Relaxed structures: CaZnPH

One point defect at a time was put into CaZnPH: H vacancy; H interstitial; Zn interstitial. The perfect cell has 32 atoms. Its lattice was held, and the atoms relaxed.

CaZnPH (R-3m), relaxed in r2SCAN (VASP):
{"group": "R-3m", "cell": {"a": 4.008, "c": 28.679}, "sites": [["Ca", "3a", 0, 0, 0], ["Ca", "3b", 0, 0, 0.5], ["H", "6c", 0, 0, 0.1872], ["P", "6c", 0, 0, 0.3973], ["Zn", "6c", 0, 0, 0.247]]}

A neutral H vacancy in CaZnPH (R-3m), 32-atom cell, spin-polarized, relaxed in r2SCAN (VASP):
{"group": "R3m", "cell": {"a": 8.016, "c": 28.679}, "sites": [["Ca", "3a", 0, 0, 0.5006], ["Ca", "3a", 0, 0, 0.9999], ["Ca", "9b", 0.001, 0.5005, 0], ["Ca", "9b", 0.0041, 0.5021, 0.4999], ["H", "3a", 0, 0, 0.8125], ["H", "9b", 0.0016, 0.5008, 0.1873], ["H", "9b", 0.0086, 0.5043, 0.8133], ["P", "3a", 0, 0, 0.3983], ["P", "3a", 0, 0, 0.6029], ["P", "9b", 0.1667, 0.3333, 0.7304], ["P", "9b", 0.1673, 0.3347, 0.9357], ["Zn", "3a", 0, 0, 0.2452], ["Zn", "3a", 0, 0, 0.7521], ["Zn", "9b", 0.0014, 0.5007, 0.7532], ["Zn", "9b", 0.1669, 0.3337, 0.5808]]}

A neutral H vacancy in CaZnPH (R-3m), 32-atom cell, spin-polarized, relaxed in PBEsol (GPAW):
{"group": "R3m", "cell": {"a": 7.958, "c": 28.256}, "sites": [["Ca", "3a", 0, 0, 0.0005], ["Ca", "3a", 0, 0, 0.4999], ["Ca", "9b", 0.001, 0.5005, 0.5], ["Ca", "9b", 0.0043, 0.5022, 0.9998], ["H", "3a", 0, 0, 0.3135], ["H", "9b", 0.0016, 0.5008, 0.6864], ["H", "9b", 0.0087, 0.5044, 0.3141], ["P", "3a", 0, 0, 0.1033], ["P", "3a", 0, 0, 0.898], ["P", "9b", 0.1667, 0.3333, 0.2301], ["P", "9b", 0.1675, 0.3351, 0.4359], ["Zn", "3a", 0, 0, 0.2522], ["Zn", "3a", 0, 0, 0.7453], ["Zn", "9b", 0.0012, 0.5006, 0.2532], ["Zn", "9b", 0.1669, 0.3337, 0.0808]]}

A neutral Zn interstitial in CaZnPH (R-3m), 32-atom cell, relaxed in r2SCAN (VASP):
{"group": "R3m", "cell": {"a": 8.016, "c": 28.679}, "sites": [["Ca", "3a", 0, 0, 0.501], ["Ca", "3a", 0, 0, 0.9962], ["Ca", "9b", 0.168, 0.336, 0.3313], ["Ca", "9b", 0.1699, 0.3398, 0.8349], ["H", "3a", 0, 0, 0.191], ["H", "3a", 0, 0, 0.8138], ["H", "9b", 0.1675, 0.3351, 0.521], ["H", "9b", 0.1745, 0.349, 0.1458], ["P", "3a", 0, 0, 0.3937], ["P", "3a", 0, 0, 0.602], ["P", "9b", 0.0007, 0.5004, 0.6039], ["P", "9b", 0.0026, 0.5013, 0.3957], ["Zn", "3a", 0, 0, 0.1064], ["Zn", "3a", 0, 0, 0.2493], ["Zn", "3a", 0, 0, 0.7548], ["Zn", "9b", 0.1677, 0.3354, 0.5802], ["Zn", "9b", 0.1748, 0.3497, 0.0856]]}

A neutral Zn interstitial in CaZnPH (R-3m), 32-atom cell, relaxed in PBEsol (GPAW):
{"group": "R3m", "cell": {"a": 7.958, "c": 28.256}, "sites": [["Ca", "3a", 0, 0, 0.0009], ["Ca", "3a", 0, 0, 0.4962], ["Ca", "9b", 0.1679, 0.3357, 0.8313], ["Ca", "9b", 0.1686, 0.3373, 0.335], ["H", "3a", 0, 0, 0.315], ["H", "3a", 0, 0, 0.6885], ["H", "9b", 0.1673, 0.3346, 0.0201], ["H", "9b", 0.1727, 0.3454, 0.6468], ["P", "3a", 0, 0, 0.1023], ["P", "3a", 0, 0, 0.8935], ["P", "9b", 0.0001, 0.5, 0.1042], ["P", "9b", 0.0027, 0.5014, 0.8955], ["Zn", "3a", 0, 0, 0.2548], ["Zn", "3a", 0, 0, 0.6071], ["Zn", "3a", 0, 0, 0.7485], ["Zn", "9b", 0.1677, 0.3354, 0.0803], ["Zn", "9b", 0.1744, 0.3488, 0.5856]]}
